Relaxed point defects in TlInTeO6 (P321)

Each is one defect in a periodic cell, named by the atoms that it adds and removes. Nearby atoms may have rearranged, and its site needn't be the most stable one. Unless it was free, the lattice is the bulk crystal's, which may come from another functional.

O in place of one Te atom (In9O55Te8Tl9, charge +4), loosely relaxed in r2SCAN+rVV10:
81
Lattice="8.9877 0 -4.9373 -4.4938 7.7836 -4.9373 4.4938 7.7836 4.9373" pbc="T T T"
In 5.802 5.507 -7.392
In 1.978 7.779 -7.44
In 5.691 10.03 -7.419
O 0.304 6.792 -6.351
O 4.445 4.14 -6.347
O 7.496 4.662 -6.292
O 1.454 9.593 -6.324
O 7.528 9.687 -6.325
O 5.969 7.176 -6.105
O 3.223 6.882 -6.023
O 5.417 11.96 -5.953
O 4.398 9.393 -5.912
Tl 7.201 2.922 -5.031
Tl -1.085 7.781 -4.953
Tl 7.901 7.938 -5.04
Tl 2.769 4.852 -4.947
Te 4.553 7.725 -4.946
Tl 7.512 12.666 -4.754
Tl 2.66 10.462 -4.698
O -3.022 8.619 -3.969
O 4.459 6.101 -3.947
O 7.833 1.097 -3.752
O 5.988 8.283 -3.773
O 3.283 8.577 -3.759
O 8.864 14.147 -3.757
O 4.911 1.087 -3.607
O 3.082 3.129 -3.578
O 9.034 3.959 -3.642
O 7.833 5.981 -3.633
O 0.248 8.907 -3.563
O 7.486 10.816 -3.6
O 10.172 11.367 -3.576
O 1.106 11.508 -3.599
O 5.914 13.731 -3.584
O 5.883 3.659 -3.467
O -1.369 6.045 -3.528
O 1.408 5.981 -3.522
O 9.251 8.684 -3.482
O 4.385 11.363 -3.521
O 9.033 5.315 -3.227
Te 4.573 2.62 -2.466
Te 0.002 5.209 -2.462
In 5.832 5.607 -2.486
In 11.041 7.831 -2.522
In 5.772 10.009 -2.524
Te 8.984 10.321 -2.476
Te -0.07 10.464 -2.469
Te 4.499 12.998 -2.466
In 1.281 13.41 -2.521
In 1.329 2.297 -2.446
In 1.851 7.812 -2.422
O 3.186 1.782 -1.421
O 1.222 4.183 -1.35
O 4.589 4.214 -1.391
O 7.603 9.481 -1.406
O 10.353 9.518 -1.39
O 1.353 9.694 -1.415
O 5.712 11.944 -1.411
O -0.076 12.075 -1.398
O 2.97 12.496 -1.409
O 7.732 4.432 -1.266
O 0.282 6.772 -1.344
O -0.232 1.573 -1.195
O 3.273 6.83 -1.183
O 4.401 9.335 -1.126
O 1.38 14.92 -1.087
O 8.888 5.019 -1.039
O 6.003 6.999 -0.954
O 12.034 6.936 -0.942
Tl 2.897 4.81 -0.097
Te 0.003 0.09 -0.006
Te 4.466 7.786 -0.036
Tl 2.826 10.788 -0.043
Tl 7.776 8.008 0.205
O 3.103 8.731 0.922
O 4.161 6.305 1.184
O 5.822 8.446 1.16
O 1.246 5.973 1.33
O 7.649 6.077 1.345
O 4.466 11.393 1.405
O 2.876 3.282 1.46

O in place of one Te atom (In9O55Te8Tl9, charge -2, atomic moments summing to 1.7 μB), loosely relaxed in r2SCAN+rVV10:
81
Lattice="8.9877 0 -4.9373 -4.4938 7.7836 -4.9373 4.4938 7.7836 4.9373" pbc="T T T"
In 5.627 9.804 -7.619
In 5.852 5.804 -7.538
In 1.964 7.823 -7.42
O 4.383 4.365 -6.507
O 1.446 9.677 -6.372
O 7.462 4.636 -6.328
O 0.261 6.818 -6.266
O 7.581 9.564 -6.345
O 5.679 11.848 -6.336
O 3.231 6.915 -6.006
O 4.466 9.396 -5.895
O 5.953 7.019 -5.834
Tl 7.416 2.877 -4.957
Tl 7.133 12.443 -4.952
Tl 2.841 4.817 -4.92
Tl -1.264 7.769 -4.905
Te 4.5 7.789 -4.86
Tl 7.927 7.878 -4.934
Tl 2.812 10.749 -4.932
O 8.633 14.902 -4.906
O 8.567 13.917 -3.891
O 4.309 6.223 -3.772
O 3.16 8.694 -3.83
O 5.913 8.424 -3.735
O 4.808 1.029 -3.566
O 2.983 3.106 -3.564
O 5.72 3.641 -3.632
O 9.061 3.711 -3.6
O -1.263 5.826 -3.637
O 0.276 8.796 -3.584
O -1.55 10.849 -3.614
O 7.456 10.838 -3.608
O 1.193 11.414 -3.581
O 10.185 11.481 -3.606
O 7.92 1.209 -3.5
O 1.46 5.85 -3.466
O 7.74 6.136 -3.49
O -2.87 7.97 -3.496
O 9.313 8.846 -3.496
O 4.448 11.439 -3.517
O 5.892 13.768 -3.487
Te 4.5 2.628 -2.508
In 5.865 5.531 -2.533
In 1.849 7.752 -2.471
Te -0.034 10.358 -2.51
Te 8.985 10.458 -2.49
Te 0.021 5.065 -2.439
Te 9.095 5.254 -2.441
In 5.763 10.068 -2.436
Te 4.47 13.047 -2.414
In 1.247 13.362 -2.423
In 1.21 1.965 -2.285
In 11.108 7.977 -2.275
O -0.086 11.966 -1.451
O 3.172 1.81 -1.388
O 4.49 4.227 -1.428
O 7.555 4.679 -1.408
O 0.269 6.685 -1.374
O 1.368 9.612 -1.4
O 7.605 9.65 -1.38
O 2.952 12.465 -1.358
O 1.198 4.033 -1.301
O 9.399 6.789 -1.274
O 10.271 9.713 -1.313
O 5.671 11.981 -1.339
O 4.273 9.321 -1.187
O 3.2 6.822 -1.139
O 5.938 7.101 -1.133
O 12.301 6.606 -1.012
Te 4.483 7.767 -0.077
Tl 2.798 4.837 0.003
Tl 7.882 7.832 -0.027
Tl 2.821 10.725 0.027
O 5.906 8.557 0.922
O 3.129 8.636 0.955
O 4.382 6.229 1.056
O 7.608 6.06 1.407
O 4.513 11.245 1.432
O 1.583 6.042 1.551
O 6.034 7.444 3.461
O 3.894 9.259 3.547

O in place of one Te atom (In9O55Te8Tl9, charge -4), loosely relaxed in r2SCAN+rVV10:
81
Lattice="8.9877 0 -4.9373 -4.4938 7.7836 -4.9373 4.4938 7.7836 4.9373" pbc="T T T"
In 5.821 5.823 -7.554
In 5.529 9.784 -7.64
In 2.042 7.863 -7.482
O 4.354 4.352 -6.506
O 7.437 4.591 -6.33
O 0.293 6.812 -6.293
O 7.568 9.574 -6.331
O 1.39 9.673 -6.302
O 5.699 11.867 -6.319
O 3.232 6.934 -5.993
O 5.943 6.956 -5.776
O 4.563 9.417 -5.785
Tl -1.348 7.748 -4.97
Tl 7.452 2.806 -4.907
Tl 2.824 4.8 -4.912
Tl 7.925 7.892 -4.942
Tl 2.807 10.75 -4.939
Tl 7.187 12.484 -4.949
O 8.777 14.839 -4.938
Te 4.496 7.776 -4.826
O 3.129 8.678 -3.832
O 8.487 13.976 -3.796
O 9.157 3.805 -3.659
O -1.29 5.779 -3.664
O 4.275 6.21 -3.744
O 5.913 8.363 -3.672
O 5.693 3.648 -3.622
O 0.225 8.777 -3.585
O 7.46 10.821 -3.62
O -1.571 10.868 -3.578
O 1.187 11.409 -3.572
O 10.178 11.461 -3.597
O 4.768 1.033 -3.509
O 2.977 3.103 -3.545
O 1.425 5.834 -3.476
O 7.767 6.165 -3.48
O 9.314 8.83 -3.479
O 4.455 11.426 -3.524
O 5.888 13.779 -3.519
O -2.825 7.946 -3.413
O 7.918 1.402 -3.341
In 5.89 5.535 -2.558
Te 4.492 2.657 -2.465
In 1.806 7.735 -2.486
Te -0.042 10.348 -2.513
Te 8.983 10.437 -2.478
Te -0.018 5.026 -2.449
Te 9.135 5.281 -2.439
In 5.754 10.064 -2.449
Te 4.475 13.065 -2.445
In 1.239 13.435 -2.384
In 1.216 1.859 -2.26
In 11.184 8.001 -2.212
O 7.577 4.649 -1.453
O 4.503 4.276 -1.416
O 0.237 6.658 -1.386
O 1.349 9.584 -1.397
O 7.579 9.645 -1.379
O -0.046 11.945 -1.437
O 5.677 11.981 -1.367
O 2.963 12.458 -1.386
O 3.165 1.94 -1.294
O 1.19 4.015 -1.331
O 9.407 6.806 -1.257
O 4.223 9.3 -1.256
O 10.224 9.7 -1.262
O 3.171 6.802 -1.165
O 12.404 6.563 -1.064
O 5.934 7.08 -1.137
Te 4.457 7.762 -0.12
Tl 2.771 4.823 0.001
Tl 7.867 7.831 0.002
Tl 2.819 10.726 0.023
O 5.862 8.646 0.816
O 3.085 8.611 0.903
O 4.4 6.235 1.026
O 7.621 5.981 1.314
O 4.53 11.224 1.399
O 1.627 6.085 1.575
O 6.238 7.511 3.275
O 3.838 9.287 3.474

O in place of one Te atom (In9O55Te8Tl9, charge +3, atomic moments summing to 0.9 μB), loosely relaxed in r2SCAN+rVV10:
81
Lattice="8.9877 0 -4.9373 -4.4938 7.7836 -4.9373 4.4938 7.7836 4.9373" pbc="T T T"
In 5.792 5.51 -7.394
In 1.959 7.78 -7.41
In 5.66 10.133 -7.439
O 4.471 4.111 -6.335
O 7.491 4.682 -6.27
O 0.289 6.796 -6.316
O 1.453 9.612 -6.327
O 7.517 9.688 -6.344
O 5.956 7.16 -6.083
O 3.221 6.882 -6
O 5.498 11.989 -6.024
O 4.4 9.393 -5.921
Tl 7.177 2.878 -5.076
Tl 7.86 7.935 -5.049
Te 8.974 0.078 -4.931
Tl 2.798 4.869 -4.924
Te 4.546 7.743 -4.93
Tl -1.118 7.797 -4.933
Tl 7.437 12.67 -4.804
Tl 2.7 10.504 -4.723
O 9.024 5.273 -3.929
O 4.483 6.127 -3.905
O -3.057 8.609 -3.923
O 7.794 1.063 -3.755
O 5.98 8.327 -3.772
O 3.267 8.599 -3.762
O 8.844 14.109 -3.775
O 4.883 1.078 -3.602
O 3.069 3.144 -3.572
O 8.795 3.911 -3.584
O 9.275 8.719 -3.565
O 0.24 8.886 -3.556
O 7.497 10.842 -3.588
O 10.2 11.366 -3.559
O 1.117 11.494 -3.599
O 5.86 3.643 -3.514
O 1.407 5.981 -3.504
O -1.368 6.057 -3.506
O 4.389 11.375 -3.485
O 5.902 13.743 -3.549
O 10.336 5.715 -3.403
O 7.955 6.172 -3.389
In 10.969 7.727 -2.594
Te 4.572 2.628 -2.476
In 5.952 5.573 -2.512
In 5.781 10.037 -2.506
Te 8.995 10.31 -2.494
Te -0.073 10.455 -2.48
In 1.281 13.389 -2.492
In 1.323 2.305 -2.437
Te 0 5.216 -2.442
In 1.85 7.814 -2.425
Te 4.495 13 -2.436
O 3.185 1.797 -1.422
O 4.606 4.232 -1.418
O 7.618 9.448 -1.428
O 10.355 9.464 -1.425
O 1.355 9.695 -1.424
O 5.726 11.963 -1.379
O -0.092 12.064 -1.403
O 2.973 12.493 -1.367
O 1.224 4.19 -1.336
O 0.287 6.78 -1.322
O -0.211 1.579 -1.166
O 7.749 4.473 -1.24
O 3.249 6.852 -1.15
O 4.414 9.341 -1.109
O 1.374 14.917 -1.071
O 8.927 5.074 -1.019
O 12.033 6.939 -0.974
O 5.994 7 -0.962
Tl 2.934 4.818 -0.111
Te 4.475 7.788 -0.025
Tl 2.827 10.766 -0.029
Tl 7.776 7.976 0.188
O 3.13 8.728 0.967
O 4.185 6.304 1.194
O 5.841 8.46 1.155
O 2.897 3.25 1.41
O 7.634 6.087 1.393
O 4.454 11.399 1.429

O in place of one Te atom (In9O55Te8Tl9, charge +1, atomic moments summing to 0.9 μB), loosely relaxed in r2SCAN+rVV10:
81
Lattice="8.9877 0 -4.9373 -4.4938 7.7836 -4.9373 4.4938 7.7836 4.9373" pbc="T T T"
In 5.77 5.522 -7.384
In 1.925 7.804 -7.389
In 5.712 10.157 -7.373
O 1.412 9.621 -6.359
O 4.497 4.094 -6.301
O 7.499 4.692 -6.255
O 0.245 6.82 -6.295
O 7.57 9.6 -6.304
O 5.63 11.986 -6.12
O 3.203 6.854 -6.021
O 5.913 7.114 -6.027
O 4.322 9.342 -6.041
Tl 7.224 2.88 -5.067
Te 8.952 0.053 -4.926
Tl 2.823 4.899 -4.908
Tl -1.15 7.834 -4.9
Te 4.489 7.789 -4.935
Tl 7.814 7.796 -4.917
Tl 2.739 10.644 -4.805
Tl 7.334 12.646 -4.846
O 9.188 5.169 -3.905
O 5.86 8.525 -3.851
O -3.098 8.57 -3.873
O 3.151 8.656 -3.854
O 7.724 1.008 -3.799
O 9.085 3.781 -3.77
O 4.417 6.215 -3.835
O 8.828 14.054 -3.816
O 4.813 1.053 -3.61
O 3.052 3.159 -3.595
O 5.834 3.638 -3.57
O 9.356 8.781 -3.625
O 1.113 11.472 -3.572
O 1.382 6 -3.533
O -1.389 6.053 -3.502
O 0.251 8.858 -3.544
O 7.527 10.879 -3.532
O -1.546 10.965 -3.518
O 4.422 11.41 -3.463
O 10.244 11.38 -3.518
O 5.879 13.78 -3.517
O 7.686 6.588 -3.13
In 10.917 7.658 -2.622
In 1.31 2.31 -2.451
Te 4.551 2.624 -2.515
In 6.01 5.57 -2.538
In 5.796 10.079 -2.458
Te 9.027 10.304 -2.484
In 1.261 13.353 -2.46
Te -0.001 5.233 -2.44
In 1.873 7.806 -2.43
Te -0.05 10.41 -2.442
Te 4.484 13.02 -2.418
O 4.613 4.243 -1.463
O 3.164 1.839 -1.415
O 1.267 4.21 -1.401
O 7.801 4.365 -1.393
O 7.635 9.412 -1.447
O 10.365 9.437 -1.406
O 1.415 9.678 -1.425
O -0.069 12.012 -1.355
O 2.968 12.491 -1.353
O 0.27 6.793 -1.342
O 5.723 11.995 -1.343
O -0.178 1.586 -1.134
O 3.195 6.879 -1.071
O 4.391 9.335 -1.098
O 1.371 14.924 -1.073
O 8.947 5.076 -1.046
O 12.037 6.93 -1.009
O 5.934 6.971 -0.915
Tl 2.985 4.768 -0.106
Te 4.47 7.79 0.019
Tl 2.819 10.752 -0.011
Tl 7.774 7.873 0.104
O 5.866 8.496 1.138
O 3.171 8.741 1.054
O 4.202 6.305 1.231
O 1.492 5.657 1.421
O 7.607 6.076 1.405
O 4.434 11.409 1.427

O in place of one Te atom (In9O55Te8Tl9, charge -1, atomic moments summing to 2.5 μB), loosely relaxed in r2SCAN+rVV10:
81
Lattice="8.9877 0 -4.9373 -4.4938 7.7836 -4.9373 4.4938 7.7836 4.9373" pbc="T T T"
In 5.572 9.916 -7.59
In 5.827 5.657 -7.473
In 2.028 7.864 -7.493
O 4.38 4.304 -6.482
O 7.543 9.527 -6.397
O 1.458 9.687 -6.379
O 7.459 4.605 -6.282
O 0.358 6.794 -6.304
O 5.654 11.871 -6.34
O 3.227 6.909 -6.041
O 5.932 7.066 -5.933
O 4.421 9.403 -5.91
Tl -1.161 7.72 -4.991
Tl 7.902 7.866 -4.953
Tl 7.135 12.42 -4.955
Tl 7.348 2.898 -4.865
Tl 2.819 4.824 -4.92
Te 4.482 7.79 -4.895
Tl 2.794 10.754 -4.92
O 8.645 14.884 -4.932
O 8.622 13.894 -3.93
O 4.313 6.218 -3.813
O 5.906 8.416 -3.777
O 3.159 8.683 -3.829
O 4.824 1.058 -3.574
O 7.961 1.247 -3.583
O 2.984 3.111 -3.551
O 5.675 3.692 -3.625
O 9.037 3.766 -3.619
O -1.304 5.886 -3.561
O 0.246 8.777 -3.597
O 7.463 10.809 -3.613
O 1.186 11.419 -3.568
O 10.184 11.444 -3.605
O 1.43 5.847 -3.465
O 7.7 6.157 -3.485
O -2.882 8.046 -3.51
O 9.304 8.818 -3.52
O 4.464 11.416 -3.526
O 5.93 13.756 -3.524
Te 4.512 2.645 -2.493
In 5.83 5.568 -2.504
In 1.845 7.748 -2.473
Te -0.054 10.359 -2.525
Te 8.983 10.411 -2.494
Te 0.011 5.068 -2.405
Te 9.052 5.275 -2.439
In 5.764 10.029 -2.441
Te 4.515 13.028 -2.439
In 1.279 13.389 -2.382
In 1.31 2.012 -2.309
In 11.026 7.905 -2.326
O 3.207 1.824 -1.362
O 4.484 4.242 -1.411
O 7.527 4.69 -1.406
O 1.339 9.598 -1.411
O 7.617 9.607 -1.383
O 10.332 9.688 -1.355
O -0.095 11.958 -1.449
O 5.698 11.951 -1.356
O 1.206 4.037 -1.291
O 0.273 6.679 -1.35
O 9.376 6.792 -1.271
O 2.998 12.473 -1.35
O 3.192 6.846 -1.105
O 5.929 7.134 -1.116
O 4.281 9.332 -1.146
O 12.297 6.615 -1.021
Tl 2.805 4.851 0.015
Te 4.482 7.775 -0.036
Tl 7.882 7.824 0.009
Tl 2.813 10.721 -0.001
O 5.917 8.529 0.973
O 3.159 8.665 1.025
O 4.389 6.232 1.09
O 2.92 3.078 1.321
O 7.636 6.044 1.409
O 1.544 6.04 1.535
O 4.467 11.24 1.477
O 3.946 9.286 3.526
O 6.086 7.431 3.578

O in place of one Te atom (In9O55Te8Tl9, charge -3, atomic moments summing to 0.9 μB), loosely relaxed in r2SCAN+rVV10:
81
Lattice="8.9877 0 -4.9373 -4.4938 7.7836 -4.9373 4.4938 7.7836 4.9373" pbc="T T T"
In 5.531 9.771 -7.652
In 5.866 5.82 -7.532
In 2.015 7.896 -7.442
O 4.359 4.388 -6.534
O 7.454 4.594 -6.319
O 0.285 6.83 -6.278
O 7.56 9.564 -6.34
O 1.371 9.684 -6.305
O 5.689 11.862 -6.339
O 3.242 6.941 -5.999
O 5.95 6.975 -5.78
O 4.543 9.417 -5.808
Tl 7.144 12.46 -4.96
O 8.705 14.893 -4.999
Tl 7.439 2.799 -4.901
Tl 2.844 4.816 -4.912
Tl -1.297 7.742 -4.924
Tl 7.925 7.889 -4.939
Tl 2.813 10.741 -4.942
Te 4.502 7.786 -4.826
O 8.599 13.941 -3.944
O 3.145 8.693 -3.82
O -1.266 5.776 -3.661
O 4.281 6.222 -3.742
O 5.919 8.385 -3.683
O 2.964 3.108 -3.562
O 5.685 3.651 -3.618
O 9.126 3.788 -3.648
O 0.253 8.777 -3.581
O -1.568 10.84 -3.605
O 7.459 10.832 -3.628
O 1.188 11.396 -3.579
O 10.183 11.48 -3.612
O 4.783 1.043 -3.54
O 1.443 5.834 -3.463
O 7.748 6.166 -3.472
O 9.308 8.849 -3.487
O 4.473 11.457 -3.535
O 5.937 13.79 -3.486
O 7.928 1.335 -3.386
O -2.824 7.929 -3.435
Te 4.472 2.648 -2.485
In 5.872 5.526 -2.537
In 1.824 7.74 -2.474
In 5.756 10.075 -2.452
Te -0.05 10.341 -2.51
Te 8.985 10.465 -2.492
Te 0.001 5.033 -2.437
Te 9.113 5.277 -2.445
Te 4.498 13.072 -2.43
In 1.268 13.353 -2.439
In 1.175 1.903 -2.263
In 11.132 8.021 -2.263
O -0.081 11.954 -1.457
O 3.135 1.833 -1.369
O 4.465 4.251 -1.416
O 7.568 4.66 -1.43
O 0.248 6.666 -1.379
O 1.351 9.598 -1.394
O 7.588 9.674 -1.382
O 5.686 11.989 -1.352
O 2.981 12.451 -1.389
O 1.197 4.014 -1.313
O 9.414 6.803 -1.259
O 10.237 9.729 -1.289
O 3.188 6.816 -1.15
O 4.27 9.316 -1.209
O 12.341 6.585 -1.08
O 5.944 7.086 -1.129
Te 4.476 7.76 -0.097
Tl 2.768 4.836 0.016
Tl 7.883 7.853 -0.03
Tl 2.827 10.733 0.019
O 3.11 8.628 0.916
O 5.891 8.566 0.902
O 4.394 6.222 1.037
O 7.639 6.05 1.37
O 4.523 11.223 1.42
O 1.604 6.084 1.565
O 6.07 7.395 3.453
O 3.845 9.233 3.515

O in place of one In atom (In8O55Te9Tl9, charge +1, atomic moments summing to 1.7 μB), loosely relaxed in r2SCAN+rVV10:
81
Lattice="8.9877 0 -4.9373 -4.4938 7.7836 -4.9373 4.4938 7.7836 4.9373" pbc="T T T"
In 5.833 5.516 -7.516
In 1.876 7.754 -7.399
In 5.66 10.025 -7.358
O 4.53 4.172 -6.454
O 7.513 9.558 -6.368
O 7.456 4.594 -6.322
O 0.285 6.73 -6.268
O 1.423 9.596 -6.342
O 5.626 11.919 -6.254
O 3.241 6.754 -6.135
O 5.946 7.119 -6.105
O 4.217 9.3 -5.837
Tl 2.904 4.682 -5.074
Te 4.503 7.606 -5
Tl 7.881 7.791 -4.988
Tl 7.25 12.653 -4.955
Te 8.984 0.013 -4.927
Tl 7.249 2.886 -4.923
Tl -1.123 7.832 -4.938
Tl 2.707 10.791 -4.927
O 4.405 6.028 -3.965
O 8.857 13.974 -3.884
O 7.692 0.892 -3.814
O 2.83 8.245 -3.848
O 5.774 8.336 -3.795
O -3.1 8.461 -3.801
O 4.784 1.027 -3.571
O 3.007 3.159 -3.559
O 5.714 3.617 -3.573
O 0.116 3.8 -3.566
O 1.604 6.277 -3.641
O 9.266 8.768 -3.619
O 0.208 8.91 -3.62
O 7.488 10.882 -3.631
O 8.865 3.589 -3.485
O -1.274 6.1 -3.486
O 7.603 6.058 -3.514
O 4.379 11.322 -3.485
O 1.166 11.439 -3.55
O 5.878 13.697 -3.512
O 2.123 7.407 -3.018
Te 9.014 10.348 -2.571
In 1.295 2.297 -2.464
Te 4.513 2.596 -2.48
In 10.903 7.764 -2.493
In 5.809 10.002 -2.497
Te -0.124 10.394 -2.541
Te 8.953 5.21 -2.432
In 5.766 5.57 -2.433
Te 4.47 12.957 -2.429
In 1.293 13.322 -2.408
Te -0.016 5.249 -2.306
O 10.409 9.604 -1.476
O 3.131 1.77 -1.43
O 1.285 4.219 -1.371
O 4.501 4.164 -1.384
O 7.654 9.58 -1.436
O 1.236 9.671 -1.36
O 5.703 11.91 -1.371
O -0.093 11.957 -1.404
O 7.453 4.694 -1.341
O 0.33 6.738 -1.265
O 9.277 6.765 -1.339
O 2.987 12.429 -1.309
O -0.131 1.604 -1.068
O 3.339 6.794 -1.089
O 12.186 6.899 -1.078
O 5.99 7.137 -1.054
O 4.369 9.354 -1.116
O 1.45 14.926 -1.057
Tl 2.856 4.95 0.019
Te 4.513 7.789 0.001
Tl 7.878 7.8 0.009
Tl 2.906 10.689 -0.007
O 5.927 8.531 1.072
O 3.211 8.732 1.082
O 4.372 6.296 1.207
O 1.249 11.37 1.264
O 2.882 3.214 1.362
O 7.611 6.017 1.449
O 1.396 5.931 1.453

O in place of one In atom (In8O55Te9Tl9, charge -1), loosely relaxed in r2SCAN+rVV10:
81
Lattice="8.9877 0 -4.9373 -4.4938 7.7836 -4.9373 4.4938 7.7836 4.9373" pbc="T T T"
Te 4.502 7.799 -9.861
In 5.779 5.516 -7.392
In 1.895 7.756 -7.413
In 5.757 9.985 -7.306
O 0.22 6.794 -6.378
O 1.399 9.6 -6.353
O 4.388 4.208 -6.335
O 7.493 4.694 -6.265
O 7.607 9.517 -6.327
O 5.684 11.918 -6.258
O 5.883 7.195 -6.134
O 3.124 6.945 -5.908
O 4.29 9.378 -5.789
Tl 7.311 2.953 -4.953
Tl 7.977 7.718 -5.016
Tl 7.31 12.66 -4.95
Tl 2.724 4.837 -4.922
Te 4.55 7.693 -4.889
Tl 2.685 10.706 -4.882
Tl -1.027 7.82 -4.836
O 4.508 6.053 -3.964
O 6.015 8.384 -3.859
O 7.692 0.916 -3.831
O -3.083 8.488 -3.832
O 8.807 14.025 -3.81
O 1.27 5.848 -3.72
O 4.789 1.017 -3.595
O 2.986 3.068 -3.609
O 0.366 8.903 -3.626
O 7.473 10.919 -3.591
O 4.38 11.365 -3.552
O 1.17 11.477 -3.58
O 5.862 13.736 -3.572
O 5.725 3.587 -3.548
O 8.949 3.556 -3.487
O -1.414 6.04 -3.516
O 7.646 6.007 -3.509
O 9.222 8.793 -3.518
O -1.539 10.872 -3.526
O 10.154 11.422 -3.549
O 3.454 8.576 -3.393
In 1.281 2.245 -2.485
Te 4.477 2.573 -2.5
Te 0.017 5.238 -2.475
O 2.638 7.795 -2.473
In 10.863 7.793 -2.473
In 5.775 10.037 -2.55
Te 0.014 10.348 -2.461
Te 8.954 10.383 -2.475
Te 4.442 12.987 -2.481
In 1.221 13.403 -2.518
Te 8.985 5.167 -2.423
In 5.815 5.513 -2.432
O 3.41 6.992 -1.564
O -0.139 12.065 -1.498
O 3.124 1.735 -1.424
O 1.253 4.155 -1.413
O 4.422 4.182 -1.424
O 0.35 6.728 -1.367
O 7.59 9.566 -1.394
O 10.381 9.634 -1.406
O 5.685 11.966 -1.448
O 2.946 12.484 -1.405
O 7.483 4.635 -1.345
O 9.288 6.736 -1.343
O 1.327 9.769 -1.271
O -0.141 1.579 -1.088
O 12.214 6.909 -1.121
O 5.966 7.177 -1.124
O 4.508 9.512 -0.97
O 1.438 14.89 -1.046
Te 4.506 7.86 -0.066
Tl 2.743 4.73 0.029
Tl 7.878 7.802 -0.005
Tl 2.762 10.769 -0.024
O 4.284 6.174 0.837
O 3.101 8.613 0.962
O 5.86 8.337 1.184
O 7.577 6.024 1.348
O 1.422 5.917 1.441
O 4.329 11.318 1.487

O in place of one In atom (In8O55Te9Tl9, charge +2, atomic moments summing to 0.8 μB), loosely relaxed in r2SCAN+rVV10:
81
Lattice="8.9877 0 -4.9373 -4.4938 7.7836 -4.9373 4.4938 7.7836 4.9373" pbc="T T T"
In 5.814 5.52 -7.527
In 1.859 7.764 -7.403
In 5.644 9.987 -7.351
O 7.515 9.533 -6.365
O 7.429 4.59 -6.299
O 0.271 6.731 -6.273
O 1.417 9.621 -6.343
O 5.629 11.901 -6.258
O 3.193 6.772 -6.095
O 5.927 7.127 -6.13
O 4.203 9.294 -5.838
Tl 2.898 4.675 -5.092
Te 4.504 7.603 -5.003
Tl 7.87 7.8 -4.973
Tl 7.246 12.645 -4.968
Tl 7.24 2.865 -4.909
Tl -1.127 7.837 -4.943
Tl 2.713 10.805 -4.939
O 4.41 6.033 -3.96
O 8.841 13.959 -3.908
O 7.678 0.866 -3.838
O 5.789 8.34 -3.813
O -3.108 8.436 -3.82
O 2.917 8.274 -3.727
O 4.774 1.051 -3.568
O 5.709 3.637 -3.565
O 1.714 6.324 -3.559
O 9.279 8.772 -3.622
O 0.212 8.869 -3.618
O 7.496 10.88 -3.638
O 1.15 11.412 -3.561
O 2.993 3.19 -3.547
O 8.871 3.575 -3.49
O 0.135 3.814 -3.54
O -1.267 6.09 -3.473
O 7.63 6.057 -3.522
O 4.374 11.325 -3.499
O 5.863 13.705 -3.524
O 2.133 7.454 -2.967
Te 9.014 10.347 -2.57
Te -0.133 10.354 -2.553
Te 4.505 2.622 -2.477
In 5.798 5.576 -2.45
In 10.905 7.771 -2.506
In 5.816 10.015 -2.522
In 1.306 2.304 -2.434
Te 8.972 5.195 -2.44
Te 4.46 12.963 -2.443
In 1.27 13.292 -2.418
Te -0.044 5.245 -2.26
O 10.407 9.601 -1.471
O 9.018 11.957 -1.52
O 3.133 1.804 -1.415
O 4.481 4.21 -1.382
O 9.298 6.756 -1.353
O 7.65 9.571 -1.438
O -0.108 11.93 -1.43
O 5.682 11.906 -1.373
O 1.273 4.22 -1.342
O 7.464 4.711 -1.344
O 1.238 9.677 -1.292
O 2.978 12.424 -1.327
O 0.332 6.735 -1.236
O 4.333 9.352 -1.158
O -0.139 1.598 -1.08
O 3.303 6.805 -1.066
O 12.211 6.877 -1.135
O 5.972 7.166 -1.075
O 1.443 14.915 -1.094
Tl 2.836 4.865 0.047
Tl 7.912 7.787 -0.005
Te 4.551 7.852 0.004
Tl 2.949 10.751 0.038
O 4.37 6.271 1.083
O 5.95 8.543 1.081
O 3.242 8.747 1.085
O 1.251 11.374 1.266
O 2.854 3.154 1.366
O 1.431 5.916 1.45
O 7.586 6.016 1.437
Te 4.485 7.782 4.921
